Relaxed surfaces of HoNi2Si2 (I4/mmm)

Miller indices refer to the conventional cell with roughly a = 3.9 Å, c = 9.5 Å. A slab's termination, or an adsorbate's site, needn't be the most stable one. Unless it was free, the lattice is the bulk crystal's, which may come from another functional.

A (103) slab (3 Ho, 6 Ni and 6 Si atoms), relaxed in RPBE:
15
Lattice="3.993 0 0 -1.9965 7.6682 0 0 0 21.5733" pbc="T T F"
Ni 1.997 1.407 7.991
Si 0 6.791 7.98
Ho 1.996 4.606 8.423
Si 0 2.312 8.514
Ni 1.997 7.602 8.819
Ni 0 6.056 10.174
Si 0 3.741 10.521
Ho 1.997 1.43 10.787
Si 1.997 6.788 11.052
Ni 1.996 4.473 11.4
Ni 0 2.927 12.755
Si 0 0.549 13.06
Ho 0 5.923 13.15
Ni 1.996 1.454 13.582
Si 1.996 3.738 13.594

A (103) slab with H added as an adsorbate (1 H, 6 Ho, 12 Ni and 12 Si atoms), relaxed in RPBE with the first 16 atoms held:
31
Lattice="1.9965 7.6682 0 -7.986 0 0 0 0 21.5733" pbc="T T F"
Ni -5.989 1.407 6.741
Ni -1.996 1.407 6.741
Si -3.993 6.791 6.73
Si 0 6.791 6.73
Ho -5.99 4.606 7.173
Ho -1.997 4.606 7.173
Si -3.993 2.312 7.264
Si 0 2.312 7.264
Ni -5.989 7.602 7.569
Ni -1.996 7.602 7.569
Ni -3.993 6.056 8.924
Ni 0 6.056 8.924
Si -3.993 3.741 9.271
Si 0 3.741 9.271
Ho -5.99 1.43 9.537
Ho -1.997 1.43 9.537
Si -5.989 6.776 9.81
Si -1.996 6.787 9.803
Ni -5.988 4.461 10.146
Ni -1.998 4.48 10.159
Ni -3.999 2.944 11.515
Ni 0.003 2.951 11.514
Si -3.996 0.564 11.792
Si 0.002 0.581 11.786
Ho 0.023 5.946 11.916
Ho -4.016 5.954 11.918
Ni -1.999 1.46 12.325
Si -5.99 3.744 12.318
Si -2 3.741 12.339
Ni -5.988 1.468 12.373
H -5.991 5.111 13.23
